Relaxed structures from a DFT study of H at the asymmetric 35.4° grain boundary (1 -4 1)/(-11 -4 5) (Σ27) in L12 Al3Sc

They can include metastable forms and reference structures, such as a clean host or a free molecule. Learned potentials proposed many of the starting structures, and made any amorphous part.

The guest in the perfect crystal (Al108HSc36), relaxed in r2SCAN:
145
Lattice="14.7345 0 0 -5.6671 13.6011 0 4.5337 6.8005 12.2598" pbc="T T T"
Al 2.829 0.567 0
Sc 5.663 1.135 0.004
Al 8.486 1.714 0.026
Sc 11.33 2.272 0.001
Al -0.571 2.834 0.001
Sc 2.264 3.399 0.001
Al 5.098 3.966 0.003
Sc 7.93 4.541 0.006
Al 10.766 5.107 0.006
Sc -1.134 5.668 0.002
Al 1.698 6.233 0.002
Sc 4.532 6.793 0.005
Al 7.367 7.366 0.005
Sc 10.199 7.939 0.002
Al -1.703 8.502 0.004
Sc 1.129 9.068 0.005
Al 3.957 9.618 0.026
Sc 6.797 10.198 0.002
Sc -2.271 11.337 -0.001
Al 0.558 11.902 0.006
Sc 3.388 12.468 0.019
Al 13.031 1.135 2.041
Al 1.13 1.7 2.042
Al 3.964 2.265 2.044
Al 6.798 2.838 2.049
Al 9.635 3.408 2.048
Al 12.469 3.971 2.048
Al 0.565 4.534 2.046
Al 3.399 5.099 2.044
Al 6.235 5.668 2.047
Al 9.069 6.237 2.047
Al 11.901 6.803 2.046
Al -0.002 7.368 2.047
Al 2.83 7.93 2.047
Al 5.668 8.499 2.046
Al 8.502 9.069 2.047
Al 11.332 9.636 2.045
Al -0.57 10.205 2.045
Al 2.261 10.769 2.049
Al 5.101 11.339 2.046
Al 7.93 11.903 2.042
Al 10.763 12.467 2.043
Al -1.138 13.036 2.045
Al 4.535 14.17 2.047
Al 1.694 13.602 2.05
Sc 11.335 2.269 4.089
Al 14.168 2.833 4.086
Sc 2.268 3.399 4.085
Al 5.104 3.967 4.085
Sc 7.94 4.538 4.092
Al 10.773 5.103 4.09
Sc 13.603 5.67 4.092
Al 1.703 6.235 4.095
Sc 4.539 6.803 4.082
Al 7.371 7.37 4.089
Sc 10.203 7.935 4.091
Al 13.033 8.504 4.087
Sc 1.133 9.072 4.087
Al 3.969 9.638 4.081
Sc 6.802 10.203 4.085
Al 9.633 10.769 4.086
Sc 12.465 11.334 4.088
Al 0.564 11.904 4.089
Sc 3.4 12.471 4.087
Al 6.233 13.036 4.088
Sc 9.065 13.602 4.085
Al -2.835 14.167 4.085
Sc -0.001 14.736 4.088
Al 2.834 15.305 4.089
Al 12.474 3.966 6.133
Al 15.306 4.528 6.127
Al 3.422 5.091 6.113
Al 6.239 5.672 6.129
Al 9.07 6.238 6.135
Al 11.907 6.807 6.134
Al 14.737 7.377 6.128
Al 2.85 7.955 6.112
Al 5.672 8.503 6.128
Al 8.503 9.069 6.132
Al 11.334 9.637 6.13
Al -0.568 10.208 6.128
Al 2.268 10.777 6.128
Al 5.101 11.336 6.13
Al 7.935 11.9 6.13
Al 10.767 12.47 6.128
Al -1.133 13.036 6.129
Al 1.702 13.606 6.131
Al 4.535 14.171 6.132
Al 7.367 14.734 6.13
Al 10.201 15.296 6.126
Al -1.698 15.864 6.127
Al 1.135 16.438 6.131
Al 3.969 17.002 6.135
Al 16.494 6.248 8.059
Sc 7.934 4.536 8.176
Al 10.769 5.102 8.182
Sc 13.626 5.673 8.193
Sc 4.533 6.803 8.168
Al 7.371 7.369 8.176
Sc 10.205 7.936 8.177
Al 13.036 8.511 8.172
Sc 1.137 9.089 8.167
Al 3.969 9.639 8.174
Sc 6.8 10.202 8.175
Al 9.635 10.766 8.175
Sc 12.468 11.338 8.173
Al 0.568 11.91 8.171
Sc 3.401 12.471 8.175
Al 6.235 13.036 8.174
Sc 9.068 13.598 8.173
Al 11.903 14.165 8.171
Sc 0 14.738 8.174
Al 2.835 15.304 8.176
Sc 5.67 15.87 8.177
Al 8.505 16.428 8.171
Sc 11.344 16.987 8.166
Al -0.564 17.57 8.174
H 15.163 5.981 9.299
Al 6.229 5.669 10.216
Al 9.064 6.235 10.219
Al 11.895 6.801 10.226
Al 17.552 7.925 10.211
Al 5.664 8.5 10.216
Al 8.5 9.067 10.218
Al 11.34 9.633 10.221
Al 14.166 10.234 10.221
Al 2.269 10.773 10.219
Al 5.1 11.336 10.218
Al 7.932 11.9 10.218
Al 10.766 12.463 10.219
Al 13.597 13.043 10.219
Al 1.699 13.604 10.219
Al 4.533 14.171 10.219
Al 7.371 14.737 10.221
Al 10.21 15.273 10.221
Al 13.036 15.871 10.218
Al 1.133 16.437 10.217
Al 3.964 17.003 10.219
Al 6.795 17.568 10.226
Al 12.448 18.708 10.21
Al 14.662 7.468 10.26
Al 9.605 18.018 10.261
Al 10.757 19.835 12.243
Sc 19.259 6.799 12.255
Al 14.163 17.57 12.258

The guest in the perfect crystal (Al108HSc36), relaxed in r2SCAN:
145
Lattice="14.7345 0 0 -5.6671 13.6011 0 4.5337 6.8005 12.2598" pbc="T T T"
Sc 0.003 0.004 0.005
Al 2.836 0.566 -0.001
Sc 5.667 1.133 -0.001
Al 8.5 1.704 0.001
Sc 11.335 2.273 0.005
Al -0.566 2.836 0.001
Sc 2.267 3.399 0
Al 5.101 3.964 0
Al 10.764 5.103 0
Sc -1.137 5.668 0
Al 1.698 6.231 -0.001
Sc 4.532 6.795 0.001
Sc 10.198 7.935 0
Al -1.704 8.5 0
Sc 1.126 9.065 0.002
Al 3.954 9.616 0.029
Sc 6.805 10.197 0
Al 9.637 10.769 0.001
Sc 3.393 12.472 0
Al 6.24 13.044 -0.001
Al 1.133 1.7 2.044
Al 3.969 2.265 2.042
Al 6.799 2.834 2.044
Al 9.632 3.402 2.044
Al 12.465 3.969 2.043
Al 0.567 4.534 2.04
Al 3.399 5.1 2.041
Al 6.236 5.666 2.042
Al 9.065 6.235 2.043
Al 11.898 6.801 2.042
Al -0.004 7.368 2.041
Al 2.83 7.929 2.045
Al 5.668 8.498 2.043
Al 8.504 9.066 2.044
Al 11.333 9.635 2.044
Al -0.569 10.203 2.043
Al 2.261 10.769 2.043
Al 5.103 11.338 2.039
Al 7.934 11.902 2.043
Al -3.965 12.466 2.044
Al -1.136 13.035 2.043
Al 1.697 13.603 2.044
Al 4.53 14.171 2.043
Al 7.366 14.733 2.045
Sc 11.331 2.267 4.085
Al 14.165 2.831 4.081
Sc 2.269 3.398 4.078
Al 5.102 3.966 4.085
Sc 7.933 4.535 4.089
Al 10.767 5.1 4.088
Sc 13.595 5.67 4.079
Al 1.701 6.236 4.083
Sc 4.536 6.8 4.082
Al 7.37 7.366 4.086
Sc 10.201 7.933 4.088
Al 13.033 8.502 4.085
Sc 1.13 9.071 4.082
Al 3.968 9.637 4.079
Sc 6.801 10.201 4.083
Al 9.635 10.766 4.086
Sc 12.467 11.335 4.09
Al 0.564 11.903 4.086
Sc 3.398 12.47 4.083
Al 6.233 13.034 4.083
Sc 9.066 13.599 4.085
Al -2.834 14.167 4.088
Sc -0.003 14.736 4.087
Al 2.831 15.302 4.086
Al 9.633 3.399 6.129
Al 12.464 3.968 6.13
Al 15.29 4.517 6.071
Al 3.399 5.102 6.121
Al 6.235 5.665 6.128
Al 9.071 6.232 6.131
Al 11.909 6.796 6.136
Al 14.734 7.369 6.121
Al 2.85 7.959 6.108
Al 5.669 8.501 6.126
Al 8.504 9.065 6.129
Al 11.335 9.632 6.131
Al 14.165 10.2 6.128
Al 2.263 10.771 6.125
Al 5.098 11.332 6.126
Al 7.931 11.899 6.128
Al 10.767 12.467 6.13
Al -1.14 13.039 6.131
Al 1.697 13.603 6.129
Al 4.53 14.166 6.128
Al 7.363 14.728 6.126
Al 10.199 15.3 6.13
Al -1.707 15.874 6.136
Al 1.128 16.437 6.131
Al 16.502 6.337 8.102
Sc 7.934 4.533 8.173
Al 10.777 5.099 8.175
Sc 13.653 5.646 8.186
Sc 4.539 6.798 8.172
Al 7.371 7.365 8.173
Sc 10.2 7.933 8.173
Al 13.033 8.496 8.173
Sc 15.861 9.074 8.172
Al 3.965 9.632 8.174
Sc 6.798 10.197 8.171
Al 9.634 10.764 8.172
Sc 12.465 11.335 8.173
Al 0.562 11.904 8.173
Sc 3.395 12.465 8.171
Al 6.229 13.028 8.172
Sc 9.063 13.59 8.172
Al 11.895 14.176 8.175
Sc -0.003 14.735 8.173
Al 2.83 15.3 8.172
Sc 5.656 15.862 8.172
Al 8.467 16.384 8.154
Sc 11.295 17.042 8.185
Al -0.57 17.565 8.173
H 15.532 4.881 8.59
Al 9.07 6.233 10.216
Al 11.902 6.799 10.212
Al 14.731 7.39 10.233
Al 17.567 7.933 10.228
Al 5.667 8.501 10.218
Al 8.501 9.065 10.216
Al 11.334 9.632 10.215
Al 14.166 10.203 10.219
Al 2.264 10.77 10.218
Al 5.099 11.332 10.217
Al 7.93 11.897 10.216
Al 10.767 12.464 10.216
Al 13.596 13.039 10.216
Al 1.697 13.601 10.216
Al 4.528 14.165 10.216
Al 7.363 14.728 10.219
Al 10.193 15.294 10.217
Al 13.032 15.868 10.212
Al 1.128 16.436 10.215
Al 3.964 17 10.216
Al 6.793 17.56 10.218
Al 12.487 18.709 10.233
Al 0.57 19.267 10.219
Al 9.595 18.077 10.339
Sc 12.465 11.335 12.258
Al 11.9 14.166 12.258
Sc 2.267 18.134 12.258
Al 5.098 18.701 12.259

The guest in the perfect crystal (Al108HSc36), relaxed in r2SCAN:
145
Lattice="14.7345 0 0 -5.6671 13.6011 0 4.5337 6.8005 12.2598" pbc="T T T"
Al 2.834 0.568 0.005
Sc 5.664 1.135 0.005
Al 8.497 1.701 0.009
Sc 11.33 2.276 0.01
Al -0.568 2.837 0.004
Sc 2.265 3.401 0.005
Al 5.097 3.969 0.004
Sc 7.931 4.534 0.005
Al 10.765 5.104 0.005
Sc -1.135 5.668 0.005
Al 1.698 6.235 0.002
Sc 4.531 6.8 0.006
Al 7.365 7.365 0.005
Sc 10.199 7.935 0.005
Al -1.702 8.5 0.004
Sc 1.13 9.068 0.006
Al 3.963 9.633 0.006
Sc 6.799 10.194 0.011
Al 9.632 10.768 0.008
Sc -2.27 11.334 0.006
Al 0.562 11.901 0.006
Sc 3.39 12.467 0.011
Sc -5.662 13.604 0.01
Al 3.965 2.268 2.049
Al 6.801 2.833 2.049
Al 0.564 4.534 2.046
Al 3.397 5.102 2.047
Al 6.231 5.668 2.048
Al 9.065 6.235 2.048
Al 11.899 6.802 2.048
Al -0.003 7.368 2.046
Al 2.831 7.935 2.046
Al 11.33 9.635 2.049
Al -0.569 10.201 2.048
Al 7.933 11.9 2.05
Al -1.136 13.035 2.048
Al 4.528 14.17 2.05
Al 1.132 1.702 2.051
Al 9.63 3.402 2.05
Al 12.466 3.971 2.05
Al 5.663 8.5 2.05
Al 8.5 9.067 2.05
Al 2.263 10.767 2.051
Al 5.096 11.334 2.05
Al 10.766 12.467 2.05
Al 1.697 13.603 2.05
Al 7.365 14.736 2.05
Al 14.165 2.834 4.092
Sc 2.264 3.401 4.091
Al 5.098 3.968 4.095
Sc 7.933 4.537 4.092
Al 10.766 5.102 4.091
Sc 13.599 5.668 4.091
Al 1.698 6.235 4.093
Sc 4.531 6.801 4.091
Al 7.364 7.369 4.092
Sc 10.197 7.934 4.092
Al 13.032 8.501 4.094
Sc 1.13 9.068 4.091
Al 3.964 9.635 4.092
Sc 6.799 10.202 4.093
Al 9.631 10.768 4.09
Sc 12.467 11.336 4.091
Al 0.565 11.901 4.091
Sc 3.397 12.469 4.092
Al 6.231 13.035 4.091
Sc 9.064 13.602 4.092
Al -2.837 14.168 4.092
Sc -0.004 14.733 4.092
Al 2.831 15.302 4.089
Sc 5.664 15.869 4.093
Al 12.464 3.967 6.133
Al 15.299 4.534 6.133
Al 3.401 5.1 6.134
Al 6.232 5.667 6.133
Al 9.065 6.235 6.136
Al 11.897 6.803 6.133
Al 14.73 7.37 6.133
Al 2.832 7.936 6.133
Al 5.666 8.503 6.133
Al 8.498 9.069 6.135
Al 11.333 9.635 6.135
Al 14.164 10.202 6.133
Al 2.265 10.77 6.133
Al 5.098 11.334 6.137
Al 7.931 11.902 6.137
Al 10.765 12.468 6.135
Al -1.137 13.035 6.136
Al 1.697 13.602 6.135
Al 4.531 14.168 6.136
Al 7.365 14.735 6.137
Al 10.198 15.299 6.133
Al -1.701 15.868 6.133
Al 1.128 16.437 6.135
Al 3.964 17.002 6.134
Al 10.762 5.101 8.179
Sc 13.591 5.666 8.173
Al 16.434 6.235 8.203
Sc 4.539 6.803 8.173
Al 7.367 7.369 8.178
Sc 10.198 7.936 8.178
Al 13.031 8.502 8.175
Sc 1.13 9.076 8.173
Al 3.966 9.637 8.178
Sc 6.798 10.202 8.178
Al 9.63 10.77 8.179
Sc 12.465 11.335 8.178
Al 0.564 11.904 8.178
Sc 3.398 12.469 8.178
Al 6.231 13.035 8.181
Sc 9.064 13.602 8.178
Al 11.898 14.166 8.178
Sc -0.002 14.736 8.178
Al 2.832 15.301 8.18
Sc 5.664 15.869 8.178
Al 8.497 16.433 8.179
Sc 11.333 16.994 8.173
Al -0.568 17.569 8.175
Sc 2.265 18.135 8.178
Al 6.233 5.67 10.221
Al 9.065 6.235 10.222
H 16.432 6.235 10.222
Al 11.896 6.8 10.222
Al 14.753 7.352 10.223
Al 17.552 7.913 10.22
Al 5.666 8.503 10.221
Al 8.496 9.068 10.221
Al 11.332 9.635 10.221
Al 14.165 10.204 10.221
Al 2.265 10.771 10.221
Al 5.097 11.334 10.221
Al 7.929 11.904 10.221
Al 10.764 12.47 10.221
Al 13.598 13.035 10.222
Al 1.699 13.6 10.222
Al 4.533 14.167 10.222
Al 7.365 14.736 10.222
Al 10.197 15.3 10.222
Al 13.032 15.866 10.222
Al 1.131 16.435 10.222
Al 3.966 17.002 10.223
Al 6.796 17.567 10.223
Al 9.644 18.157 10.223
Al 12.444 18.718 10.221
Al 10.763 19.835 12.24
